Relaxed structures from a DFT study of one NO molecule in organosilicate glass (SiCOH) with two methyl groups to three Si (modelled as Si27C18O45H54)

They can include metastable forms, forms that only their symmetry keeps from distorting, and reference structures, such as a clean host or a free molecule. Many lattices were held, and may come from another functional. Learned potentials proposed many of the starting structures, and made any amorphous part.

A cell of the film with one added NO (18 C, 54 H, 1 N, 46 O and 27 Si atoms, net moment 1 μB), relaxed in r2SCAN+rVV10:
146
Lattice="12.0142 -0.9735 0.2358 -0.9962 12.2226 0.3549 0.2379 0.334 12.0871" pbc="T T T"
O 0.545 6.19 0.355
H 6.211 2.943 0.5
H 3.582 1.709 0.629
Si 2.017 5.559 0.579
H 7.912 2.702 0.931
O 4.154 8.769 0.952
H 10.048 9.681 1.427
Si 11.211 5.475 1.459
H 9.274 11.259 1.626
O 7.915 5.994 1.774
H -0.433 8.753 2.052
O 10.778 4.09 2.198
O 2.306 5.405 2.157
C 9.798 10.46 2.155
H 11.441 1.037 2.352
H 9.713 1.337 2.528
O 5.771 7.333 2.457
C -0.577 7.761 2.49
Si 4.642 8.489 2.455
H 10.73 10.883 2.542
Si 7.282 6.979 2.878
C 10.678 1.411 3.041
O 8.149 8.328 3.019
H 1.584 9.771 2.959
H 0.279 7.543 3.138
O 5.223 9.865 3.075
H 7.324 3.685 3.344
H 3.386 2.784 3.372
H 10.555 6.827 3.373
O 3.417 7.984 3.379
Si 11.027 3.154 3.513
Si 8.771 9.748 3.505
H 0.675 11.21 3.45
H 7.615 1.957 3.627
Si 2.067 4.857 3.668
C 1.484 10.533 3.736
O 0.551 4.297 3.782
H 2.415 11.11 3.752
H 5.789 0.289 3.939
H 10.648 0.754 3.915
O 7.54 10.73 3.945
H 4.344 4.146 3.977
H 1.117 2.022 4.092
C 7.363 2.906 4.111
C 3.378 3.632 4.063
O 7.288 6.165 4.265
Si 6.01 10.392 4.405
H 0.646 0.366 4.505
H 6.363 2.801 4.544
O 10.054 3.633 4.721
O 2.206 6.106 4.711
H 2.29 0.921 4.845
C 1.242 1.228 4.826
O 9.68 9.483 4.828
Si 3.082 7.446 4.872
H 3.286 3.256 5.085
C 5.132 11.848 5.095
H 6.756 0.207 5.421
Si 8.609 3.319 5.406
O -0.289 9.023 5.426
Si 1.166 9.75 5.376
O 6.083 9.174 5.495
Si 7.943 6.191 5.747
O 9.34 6.997 5.715
O 4.436 7.143 5.713
O 2.266 8.585 5.665
H 4.249 11.514 5.654
Si 10.163 8.375 5.9
O 8.18 4.674 6.223
H 7.973 11.168 6.438
Si 0.633 1.707 6.491
O 8.698 2.108 6.471
Si 5.635 7.954 6.454
O 11.056 1.017 6.639
O 1.272 10.843 6.562
O 6.881 6.945 6.709
H 4.593 4.921 6.902
O 1.376 3.037 7.08
H 5.86 3.706 7.072
Si 9.562 0.988 7.279
H 1.199 6.146 7.304
O 9.955 8.973 7.38
O 0.891 0.467 7.521
C 4.965 4.12 7.546
C 7.858 11.527 7.465
H 4.203 3.333 7.58
H 6.803 11.464 7.744
H 2.834 5.77 7.852
O 5.181 8.478 7.913
H 3.894 0.377 8.024
Si 0.845 11.379 8.044
C 1.777 5.696 8.119
H 8.424 10.839 8.1
O 6.362 1.154 8.245
H 11.146 6.323 8.304
Si 1.21 3.971 8.412
O -0.019 10.229 8.808
O 9.616 1.389 8.856
Si 10.507 8.609 8.88
C 2.376 11.823 8.948
H 1.609 6.297 9.021
O 11.658 3.053 9.064
H 9.553 6.358 9.06
C 10.56 6.788 9.105
H 3.053 10.971 9.066
Si 5.414 4.692 9.245
N 6.237 1.39 9.379
O 5.414 6.308 9.391
Si 5.573 7.905 9.391
O 2.041 3.236 9.612
O 6.885 4.085 9.584
O 7.091 8.331 9.73
Si 10.396 2.414 9.854
O 9.51 9.365 9.917
H 2.143 12.235 9.933
H 11.005 6.49 10.06
O 9.397 3.631 10.237
O 4.405 4.13 10.386
O 4.573 8.599 10.454
H 7.23 11.365 10.528
H 1.501 9.131 10.621
Si 8.127 9.096 10.725
Si 7.949 4.062 10.809
Si 3.025 3.449 10.884
H 11.542 0.648 11.126
H 4.03 1.222 11.168
O 8.04 5.603 11.323
C 10.943 1.531 11.374
C 7.427 10.671 11.353
C 2.051 9.422 11.521
H 2.263 10.493 11.459
C 3.35 1.854 11.745
Si 3.606 8.477 11.75
H 2.422 1.3 11.922
H 7.353 1.92 11.888
O 2.314 4.456 11.948
H 6.49 10.496 11.893
H 10.079 1.205 11.963
H 11.547 2.196 12.002
O 3.344 6.893 12.02
O 8.484 8.107 11.974
H 8.129 11.161 12.033
C 7.425 2.967 12.198
O 10.336 6.242 12.448
Si 8.758 6.57 12.376
H 1.393 9.263 12.382

A cell of the film with one added NO (18 C, 54 H, 1 N, 46 O and 27 Si atoms, net moment 1 μB), relaxed in r2SCAN+rVV10:
146
Lattice="12.0142 -0.9735 0.2358 -0.9962 12.2226 0.3549 0.2379 0.334 12.0871" pbc="T T T"
O 0.548 6.173 0.357
H 6.205 2.879 0.45
H 3.554 1.704 0.6
Si 2.024 5.546 0.566
H 7.902 2.713 0.93
O 4.152 8.781 0.944
H 10.028 9.705 1.425
Si 11.211 5.467 1.452
H 9.276 11.292 1.637
O 7.933 6.006 1.781
H -0.429 8.752 2.025
O 2.316 5.358 2.14
O 10.771 4.091 2.204
C 9.789 10.482 2.159
H 11.407 1.031 2.363
O 5.777 7.343 2.439
Si 4.642 8.492 2.444
H 9.683 1.356 2.536
C -0.58 7.765 2.471
H 10.727 10.888 2.548
Si 7.286 6.992 2.875
H 1.574 9.769 2.932
C 10.648 1.417 3.05
O 8.144 8.346 3.022
H 0.271 7.549 3.126
O 5.212 9.866 3.077
H 10.548 6.841 3.349
H 3.369 2.746 3.38
H 7.334 3.684 3.36
O 3.416 7.973 3.359
H 0.68 11.214 3.431
Si 11.019 3.156 3.519
Si 8.759 9.77 3.507
H 7.623 1.957 3.655
Si 2.07 4.832 3.658
C 1.483 10.529 3.712
H 2.42 11.097 3.728
O 0.548 4.288 3.776
H 5.773 0.3 3.925
H 10.607 0.761 3.925
O 7.523 10.747 3.948
H 4.339 4.102 3.98
H 1.068 2.005 4.077
C 7.371 2.91 4.132
C 3.368 3.598 4.066
O 7.282 6.18 4.263
Si 5.994 10.402 4.404
H 0.599 0.349 4.497
H 6.37 2.809 4.563
O 10.061 3.641 4.736
O 2.217 6.09 4.69
H 2.248 0.904 4.819
C 1.2 1.212 4.811
O 9.669 9.51 4.829
Si 3.079 7.438 4.852
H 3.267 3.23 5.09
C 5.103 11.857 5.085
H 6.714 0.213 5.424
Si 8.615 3.334 5.425
O -0.301 9.036 5.408
Si 1.161 9.747 5.351
O 6.069 9.193 5.503
O 2.249 8.571 5.639
H 4.211 11.517 5.625
Si 7.938 6.209 5.744
O 9.33 7.023 5.71
O 4.432 7.152 5.702
Si 10.156 8.398 5.895
O 8.185 4.697 6.227
Si 0.616 1.694 6.484
O 8.705 2.136 6.505
Si 5.625 7.963 6.452
O 1.276 10.841 6.536
H 7.841 11.199 6.507
O 11.032 0.968 6.666
O 6.875 6.959 6.705
H 4.703 4.964 6.859
O 1.347 3.044 7.043
H 5.858 3.644 7.071
Si 9.543 1.002 7.318
H 1.203 6.159 7.267
O 9.959 8.998 7.376
O 0.927 0.472 7.52
H 4.167 3.419 7.54
C 4.991 4.14 7.516
C 7.765 11.57 7.533
H 2.847 5.757 7.766
H 6.712 11.565 7.833
O 5.172 8.47 7.916
H 3.945 0.33 7.959
Si 0.868 11.373 8.024
C 1.798 5.7 8.064
H 8.307 10.859 8.163
H 11.148 6.332 8.286
Si 1.217 3.983 8.374
N 6.219 1.366 8.814
O -0.002 10.232 8.793
O 9.628 1.414 8.89
Si 10.518 8.621 8.871
C 2.422 11.792 8.903
H 1.664 6.302 8.971
H 9.554 6.373 9.04
H 3.084 10.927 9.016
O 11.673 3.083 9.054
C 10.563 6.798 9.087
Si 5.446 4.685 9.222
O 5.446 6.3 9.395
Si 5.587 7.899 9.39
O 2.064 3.245 9.561
O 6.916 4.073 9.565
O 7.103 8.345 9.72
O 6.33 0.825 9.841
Si 10.426 2.445 9.867
O 9.526 9.37 9.918
H 2.222 12.222 9.887
H 11.006 6.495 10.041
O 9.43 3.663 10.256
O 4.437 4.099 10.355
O 4.585 8.586 10.455
H 1.512 9.118 10.598
H 7.347 11.407 10.576
Si 8.142 9.097 10.724
Si 3.039 3.447 10.842
Si 7.963 4.062 10.804
H 11.6 0.69 11.127
H 4.004 1.196 11.152
O 8.021 5.597 11.338
C 10.994 1.567 11.382
H 2.264 10.487 11.432
C 7.456 10.667 11.375
C 2.055 9.416 11.5
C 3.331 1.85 11.711
Si 3.611 8.476 11.745
H 6.476 10.509 11.837
H 2.39 1.316 11.883
H 7.426 1.892 11.878
O 2.329 4.463 11.899
H 10.136 1.23 11.974
H 11.595 2.236 12.008
O 3.348 6.896 12.029
O 8.497 8.098 11.964
H 8.125 11.09 12.129
C 7.442 2.945 12.177
O 10.339 6.222 12.433
Si 8.763 6.564 12.376
H 1.392 9.26 12.357

A cell of the film with one added NO (18 C, 54 H, 1 N, 46 O and 27 Si atoms, net moment 1 μB), relaxed in r2SCAN+rVV10:
146
Lattice="12.0142 -0.9735 0.2358 -0.9962 12.2226 0.3549 0.2379 0.334 12.0871" pbc="T T T"
H 6.114 2.675 0.234
O 0.566 6.228 0.368
H 1.208 8.968 0.42
H 3.336 1.668 0.582
Si 2.036 5.593 0.58
N 4.214 11.667 0.604
H 7.789 2.438 0.764
O 4.231 8.809 0.966
O 5.5 -0.087 1.276
H 10.011 9.711 1.405
Si 11.215 5.482 1.452
H 9.225 11.28 1.62
O 7.995 6 1.842
H -0.493 8.792 1.986
C 9.774 10.49 2.137
O 10.819 4.107 2.226
O 2.312 5.368 2.15
H 11.431 1.055 2.353
H 9.708 1.379 2.54
O 5.805 7.305 2.453
Si 4.692 8.475 2.469
H 10.711 10.923 2.496
C 11.395 6.835 2.684
Si 7.315 6.985 2.913
H 1.603 9.77 2.958
C 10.676 1.431 3.05
H 0.242 7.623 3.101
O 8.145 8.357 3.05
O 5.282 9.829 3.122
H 10.512 6.872 3.33
H 3.375 2.747 3.354
H 7.366 3.682 3.373
O 3.445 7.971 3.361
H 0.672 11.195 3.447
Si 11.049 3.165 3.537
Si 8.789 9.774 3.517
H 7.633 1.954 3.686
Si 2.091 4.835 3.669
C 1.49 10.531 3.735
O 0.574 4.288 3.81
H 2.413 11.123 3.751
H 5.793 0.274 3.944
H 10.637 0.762 3.915
H 4.365 4.092 3.945
C 3.392 3.594 4.046
O 7.571 10.758 3.996
H 1.076 1.992 4.086
C 7.392 2.915 4.154
O 7.297 6.189 4.31
Si 6.045 10.396 4.447
H 0.618 0.337 4.519
H 6.388 2.83 4.582
O 10.082 3.645 4.75
O 2.257 6.09 4.701
H 2.266 0.901 4.827
C 1.216 1.204 4.824
O 9.738 9.499 4.807
Si 3.115 7.44 4.86
H 3.307 3.219 5.069
C 5.132 11.843 5.11
H 6.737 0.213 5.442
Si 8.64 3.336 5.445
O -0.269 9.01 5.438
Si 1.184 9.741 5.374
O 2.288 8.576 5.646
O 6.134 9.193 5.55
O 9.345 7.033 5.744
O 4.474 7.163 5.701
H 4.245 11.498 5.657
Si 7.959 6.208 5.787
Si 10.189 8.4 5.902
O 8.213 4.694 6.256
Si 0.644 1.698 6.498
O 8.739 2.129 6.516
Si 5.655 7.964 6.481
O 1.286 10.829 6.566
H 7.809 11.186 6.583
O 11.05 0.912 6.7
H 4.897 4.912 6.774
O 6.892 6.948 6.756
O 1.33 3.089 7.01
H 5.717 3.4 7.182
H 1.185 6.23 7.177
Si 9.562 0.996 7.348
O 9.982 9.033 7.369
H 3.986 3.581 7.502
C 4.946 4.106 7.511
O 1.027 0.516 7.555
H 2.831 5.801 7.647
C 7.74 11.584 7.599
O 5.171 8.481 7.931
H 6.687 11.619 7.895
H 4.052 0.219 8.045
C 1.786 5.769 7.967
Si 0.902 11.373 8.058
H 8.26 10.875 8.248
Si 1.189 4.066 8.313
H 11.174 6.353 8.272
O -0.021 10.271 8.827
O 9.653 1.439 8.911
H 1.685 6.384 8.87
Si 10.513 8.637 8.87
O 11.643 3.175 8.985
H 9.573 6.377 9.01
C 2.472 11.696 8.953
C 10.578 6.812 9.069
H 3.08 10.791 9.05
Si 5.399 4.688 9.207
O 5.292 6.3 9.399
Si 5.533 7.889 9.409
O 2.024 3.36 9.523
O 6.911 4.179 9.502
Si 10.432 2.524 9.843
O 7.068 8.249 9.763
O 9.48 9.341 9.907
H 2.279 12.096 9.95
H 11.013 6.508 10.026
O 9.411 3.726 10.213
O 4.445 4.022 10.35
O 4.554 8.631 10.461
H 7.061 11.244 10.566
Si 8.114 9.036 10.733
H 1.488 9.217 10.741
Si 2.99 3.486 10.816
Si 7.926 4.059 10.757
H 11.675 0.836 11.123
H 3.779 1.175 11.121
C 11.046 1.699 11.371
O 7.959 5.535 11.437
C 7.409 10.6 11.38
H 7.368 1.792 11.527
C 2.071 9.484 11.627
H 2.287 10.555 11.59
C 3.137 1.866 11.674
H 2.156 1.395 11.799
Si 3.629 8.529 11.788
O 2.345 4.533 11.877
H 8.163 11.158 11.943
H 10.206 1.345 11.978
H 11.633 2.395 11.98
C 7.368 2.792 11.975
O 8.504 8.051 11.975
H 6.559 10.399 12.041
O 3.372 6.951 12.079
O 10.335 6.166 12.415
Si 8.761 6.52 12.408

A cell of the film with one added NO (18 C, 54 H, 1 N, 46 O and 27 Si atoms, net moment 1 μB), relaxed in r2SCAN+rVV10:
146
Lattice="12.0142 -0.9735 0.2358 -0.9962 12.2226 0.3549 0.2379 0.334 12.0871" pbc="T T T"
H 6.129 2.69 0.23
O 0.554 6.206 0.369
H 1.174 8.938 0.353
H 3.397 1.667 0.57
Si 2.028 5.574 0.569
O 4.332 11.686 0.664
H 7.804 2.482 0.779
O 4.189 8.785 0.964
N 5.701 -0.061 1.305
H 10.014 9.707 1.423
Si 11.209 5.471 1.46
H 9.226 11.278 1.617
O 7.964 6.007 1.825
H -0.475 8.766 2.033
O 2.32 5.361 2.139
C 9.766 10.491 2.147
O 10.793 4.09 2.213
H 11.406 1.039 2.355
O 5.788 7.323 2.462
Si 4.662 8.478 2.465
H 10.699 10.925 2.518
H 9.684 1.359 2.557
C 11.408 6.801 2.714
Si 7.3 6.991 2.908
O 8.139 8.356 3.045
H 1.591 9.767 2.952
C 10.657 1.418 3.056
H 0.254 7.572 3.125
O 5.238 9.853 3.097
H 3.38 2.743 3.36
H 7.357 3.666 3.374
H 10.527 6.833 3.363
O 3.427 7.972 3.373
H 0.683 11.206 3.442
Si 11.034 3.154 3.528
Si 8.765 9.78 3.516
H 7.628 1.94 3.697
Si 2.084 4.828 3.657
C 1.491 10.529 3.729
H 2.423 11.106 3.747
O 0.565 4.279 3.782
H 10.63 0.756 3.927
H 5.749 0.275 3.983
C 3.386 3.594 4.048
H 4.357 4.096 3.953
O 7.536 10.758 3.977
H 1.076 1.993 4.075
C 7.387 2.904 4.16
O 7.29 6.185 4.299
Si 6.011 10.397 4.431
H 0.616 0.341 4.517
H 6.385 2.82 4.592
O 10.079 3.644 4.746
O 2.233 6.082 4.693
H 2.266 0.904 4.819
C 1.216 1.208 4.816
O 9.696 9.517 4.822
Si 3.088 7.433 4.865
H 3.296 3.221 5.072
C 5.105 11.832 5.131
Si 8.637 3.337 5.445
O -0.294 9.033 5.425
Si 1.168 9.745 5.368
H 6.721 0.191 5.463
O 6.1 9.174 5.513
O 9.328 7.043 5.744
O 4.441 7.151 5.717
O 2.254 8.564 5.65
H 4.23 11.473 5.688
Si 7.947 6.211 5.779
Si 10.165 8.414 5.905
O 8.208 4.698 6.25
Si 0.646 1.706 6.49
O 8.742 2.139 6.526
Si 5.634 7.96 6.47
O 1.281 10.833 6.558
H 7.802 11.2 6.577
O 11.053 0.922 6.692
O 6.873 6.946 6.742
H 4.91 4.895 6.769
O 1.335 3.095 7.005
H 5.725 3.385 7.192
H 1.194 6.232 7.202
Si 9.568 1.003 7.348
O 9.97 9.038 7.377
O 1.026 0.523 7.547
H 3.994 3.575 7.509
C 4.956 4.096 7.514
C 7.744 11.592 7.596
H 2.845 5.802 7.656
O 5.172 8.495 7.922
H 6.693 11.627 7.902
H 4.049 0.232 8.034
C 1.803 5.766 7.983
Si 0.901 11.381 8.049
H 8.267 10.878 8.237
Si 1.207 4.06 8.319
H 11.171 6.365 8.285
O -0.021 10.281 8.822
O 9.669 1.439 8.913
H 1.707 6.373 8.892
Si 10.511 8.65 8.876
C 2.472 11.707 8.941
O 11.665 3.171 9.001
H 9.572 6.39 9.028
H 3.083 10.803 9.037
C 10.577 6.826 9.082
Si 5.413 4.693 9.203
O 5.321 6.308 9.377
Si 5.545 7.899 9.397
O 2.051 3.339 9.515
O 6.922 4.177 9.499
O 7.077 8.274 9.749
Si 10.446 2.523 9.85
O 9.485 9.364 9.915
H 2.279 12.106 9.938
H 11.015 6.526 10.039
O 9.426 3.73 10.209
O 4.454 4.051 10.354
O 4.564 8.621 10.459
H 7.055 11.262 10.572
Si 8.115 9.057 10.732
H 1.501 9.201 10.676
Si 3.01 3.478 10.814
Si 7.943 4.072 10.751
H 11.674 0.832 11.14
H 3.845 1.183 11.108
C 11.048 1.698 11.383
O 7.977 5.557 11.412
C 7.397 10.613 11.386
H 7.411 1.813 11.546
C 2.06 9.462 11.579
H 2.273 10.534 11.554
C 3.194 1.86 11.665
H 2.222 1.371 11.797
Si 3.616 8.509 11.769
O 2.333 4.508 11.874
H 10.204 1.351 11.989
H 11.637 2.395 11.991
C 7.39 2.817 11.984
O 3.354 6.928 12.046
O 8.501 8.07 11.972
H 6.543 10.403 12.036
H 8.144 11.17 11.959
O 10.333 6.193 12.431
Si 8.758 6.539 12.403

A cell of the film with one added NO (18 C, 54 H, 1 N, 46 O and 27 Si atoms, net moment 1 μB), relaxed in r2SCAN+rVV10:
146
Lattice="12.0142 -0.9735 0.2358 -0.9962 12.2226 0.3549 0.2379 0.334 12.0871" pbc="T T T"
H 1.118 8.925 0.32
O 0.528 6.051 0.364
H 3.538 1.651 0.574
H 7.639 2.18 0.583
Si 2.042 5.523 0.577
O 4.15 8.826 0.946
O 5.138 4.748 1.115
H 9.996 9.76 1.428
Si 11.205 5.417 1.457
N 5.302 3.712 1.623
H 9.221 11.337 1.635
O 7.993 6.02 1.886
H -0.441 8.747 1.909
O 2.327 5.324 2.153
C 9.755 10.541 2.157
O 10.745 4.097 2.288
H 11.366 1.05 2.44
O 5.807 7.397 2.411
C -0.553 7.778 2.404
Si 4.654 8.529 2.44
H 10.692 10.964 2.529
H 9.647 1.387 2.635
Si 7.293 7.036 2.913
H 1.575 9.804 2.943
H 0.331 7.605 3.027
C 10.618 1.435 3.14
O 8.148 8.393 3.058
O 5.214 9.904 3.081
H 10.603 6.868 3.317
H 7.42 3.663 3.426
O 3.437 7.988 3.354
H 0.663 11.241 3.434
H 3.406 2.763 3.46
Si 8.754 9.825 3.526
Si 11.014 3.17 3.602
Si 2.075 4.838 3.683
C 1.472 10.565 3.721
H 2.403 11.143 3.74
H 7.675 1.947 3.791
O 0.558 4.287 3.813
H 5.772 0.353 3.929
H 10.583 0.771 4.009
O 7.514 10.792 3.98
H 1.065 2.003 4.092
C 3.363 3.613 4.146
H 4.337 4.117 4.125
C 7.426 2.919 4.229
O 7.22 6.248 4.315
Si 5.98 10.444 4.415
H 0.586 0.353 4.523
H 6.411 2.851 4.632
C 6.075 -0.327 4.732
O 2.214 6.122 4.681
H 2.241 0.897 4.831
C 1.195 1.212 4.828
O 10.099 3.674 4.845
Si 3.082 7.464 4.847
O 9.687 9.577 4.834
H 3.205 3.243 5.162
H 6.674 0.239 5.45
O -0.311 9.055 5.398
Si 1.15 9.77 5.354
Si 8.645 3.386 5.528
O 6.045 9.239 5.518
O 2.248 8.6 5.625
H 4.172 11.554 5.602
O 9.303 7.087 5.701
O 4.43 7.178 5.707
Si 7.915 6.271 5.779
Si 10.152 8.446 5.892
O 8.183 4.768 6.273
Si 0.631 1.709 6.504
Si 5.601 8.01 6.467
O 1.253 10.842 6.56
H 7.765 11.295 6.584
O 11.044 0.981 6.701
O 8.744 2.23 6.655
H 5.028 4.872 6.713
O 6.861 7.024 6.752
O 1.37 3.066 7.034
H 5.734 3.322 7.191
H 1.23 6.194 7.237
Si 9.581 1.051 7.405
O 9.96 9.038 7.377
H 4.013 3.63 7.457
C 5.005 4.089 7.476
O 0.959 0.503 7.552
H 2.897 5.778 7.64
C 7.735 11.652 7.618
O 5.118 8.523 7.92
H 6.691 11.69 7.946
H 3.991 0.266 8.023
C 1.867 5.735 8
Si 0.863 11.378 8.053
H 8.262 10.908 8.222
H 11.18 6.347 8.257
Si 1.276 4.029 8.351
O -0.039 10.261 8.826
H 1.795 6.346 8.909
Si 10.496 8.623 8.87
C 2.426 11.739 8.942
O 9.737 1.427 8.982
H 9.567 6.356 8.967
C 10.569 6.796 9.048
O 11.74 3.155 9.052
H 3.052 10.848 9.051
Si 5.459 4.704 9.157
O 5.27 6.309 9.341
O 7.001 4.271 9.426
Si 5.498 7.9 9.382
O 2.132 3.298 9.533
O 7.035 8.254 9.726
Si 10.508 2.536 9.897
O 9.462 9.307 9.92
H 2.224 12.153 9.932
H 10.988 6.484 10.01
O 9.484 3.759 10.198
O 4.555 4.001 10.318
O 4.525 8.61 10.457
H 1.47 9.178 10.644
H 7.142 11.23 10.602
Si 7.964 3.997 10.7
Si 8.09 8.986 10.729
Si 3.118 3.435 10.815
H 4.028 1.162 11.119
H 11.721 0.883 11.243
H 7.617 1.614 11.164
C 7.4 10.543 11.415
C 11.09 1.752 11.458
H 2.203 10.531 11.522
O 7.931 5.368 11.572
C 2.012 9.455 11.553
C 3.346 1.818 11.667
C 7.387 2.548 11.69
H 2.392 1.296 11.796
H 6.305 2.574 11.848
Si 3.575 8.52 11.768
O 2.456 4.467 11.883
O 8.457 7.944 11.924
H 6.498 10.358 12.007
H 8.137 11.046 12.048
H 10.242 1.415 12.064
H 11.67 2.465 12.055
O 3.304 6.949 12.07
O 10.319 6.119 12.431
Si 8.738 6.444 12.439

A cell of the film with one added NO (18 C, 54 H, 1 N, 46 O and 27 Si atoms, net moment 1 μB), relaxed in r2SCAN+rVV10:
146
Lattice="12.0142 -0.9735 0.2358 -0.9962 12.2226 0.3549 0.2379 0.334 12.0871" pbc="T T T"
O 0.526 6.074 0.397
H 1.14 8.956 0.372
H 7.619 2.111 0.522
H 3.551 1.709 0.586
Si 2.042 5.537 0.565
O 4.171 8.823 0.937
N 5.141 4.702 1.08
H 10.017 9.752 1.437
Si 11.19 5.426 1.473
H 9.241 11.329 1.638
O 5.39 3.729 1.676
O 7.987 6.017 1.893
H -0.459 8.754 1.935
O 2.37 5.304 2.13
C 9.771 10.533 2.164
O 10.728 4.1 2.293
H 11.367 1.049 2.431
O 5.805 7.399 2.434
C -0.584 7.784 2.426
Si 4.657 8.534 2.439
H 10.706 10.957 2.542
H 9.649 1.386 2.632
Si 7.295 7.035 2.922
H 1.57 9.797 2.958
C 10.622 1.433 3.134
H 0.291 7.605 3.061
O 8.155 8.389 3.058
O 5.213 9.913 3.076
H 10.565 6.877 3.329
O 3.429 8.003 3.345
H 7.461 3.67 3.412
H 0.667 11.239 3.45
H 3.42 2.747 3.461
Si 8.76 9.822 3.528
Si 11.021 3.167 3.597
Si 2.093 4.827 3.661
C 1.473 10.56 3.736
H 7.69 1.951 3.785
O 0.572 4.285 3.778
H 2.407 11.133 3.751
H 5.777 0.352 3.934
H 10.589 0.768 4.002
O 7.519 10.793 3.97
H 1.067 1.989 4.085
C 3.369 3.598 4.146
H 4.345 4.097 4.138
C 7.449 2.928 4.217
O 7.231 6.244 4.323
Si 5.986 10.445 4.41
H 0.583 0.341 4.514
H 6.428 2.874 4.609
C 6.086 -0.327 4.735
O 2.224 6.114 4.657
H 2.239 0.881 4.827
C 1.194 1.197 4.821
Si 3.083 7.461 4.834
O 9.683 9.577 4.844
O 10.122 3.664 4.856
H 3.19 3.23 5.158
H 6.689 0.239 5.449
O -0.313 9.059 5.414
Si 1.153 9.764 5.369
Si 8.66 3.384 5.527
O 6.056 9.232 5.504
O 2.242 8.582 5.627
H 4.187 11.553 5.611
O 9.303 7.091 5.721
O 4.434 7.177 5.689
Si 7.919 6.268 5.788
Si 10.15 8.451 5.906
O 8.196 4.764 6.276
Si 0.628 1.696 6.495
Si 5.602 8.008 6.456
O 8.745 2.222 6.65
O 1.267 10.829 6.58
H 7.757 11.281 6.588
O 11.04 0.961 6.69
H 5.027 4.882 6.698
O 6.856 7.017 6.755
O 1.36 3.059 7.018
H 5.742 3.339 7.185
H 1.22 6.178 7.219
Si 9.579 1.04 7.399
H 4.019 3.635 7.446
O 9.958 9.047 7.389
O 0.961 0.497 7.549
C 5.007 4.102 7.465
H 2.892 5.762 7.601
C 7.726 11.645 7.62
O 5.109 8.533 7.902
H 6.681 11.688 7.946
H 3.986 0.271 8.048
C 1.867 5.722 7.976
Si 0.865 11.375 8.066
H 8.249 10.902 8.23
Si 1.275 4.02 8.337
H 11.183 6.353 8.262
O -0.043 10.264 8.842
H 1.809 6.338 8.882
Si 10.493 8.626 8.882
O 9.743 1.418 8.975
O 11.743 3.152 9.049
H 9.568 6.355 8.969
C 2.42 11.745 8.966
Si 5.452 4.724 9.146
C 10.568 6.798 9.053
H 3.048 10.857 9.086
O 5.253 6.327 9.334
O 6.996 4.303 9.419
Si 5.481 7.919 9.37
O 2.137 3.283 9.512
O 7.018 8.274 9.715
Si 10.506 2.534 9.888
O 9.455 9.302 9.934
H 10.987 6.485 10.015
H 2.207 12.164 9.952
O 9.475 3.756 10.175
O 4.547 4.016 10.303
O 4.503 8.634 10.439
H 7.158 11.235 10.627
Si 7.955 3.982 10.684
Si 8.077 8.98 10.731
H 1.449 9.246 10.692
Si 3.111 3.452 10.8
H 4.019 1.182 11.148
H 7.613 1.587 11.076
H 11.724 0.897 11.249
C 7.399 10.535 11.434
C 11.081 1.759 11.457
C 7.373 2.504 11.627
O 7.926 5.323 11.603
C 2.016 9.497 11.593
H 2.218 10.571 11.582
C 3.346 1.855 11.688
H 2.392 1.339 11.842
H 6.292 2.524 11.783
O 2.421 4.496 11.837
Si 3.572 8.54 11.764
O 8.428 7.915 11.91
H 6.49 10.354 12.016
H 10.232 1.413 12.055
H 11.648 2.48 12.056
O 3.288 6.971 12.051
H 8.135 11.021 12.081
O 10.312 6.12 12.436
Si 8.726 6.426 12.443
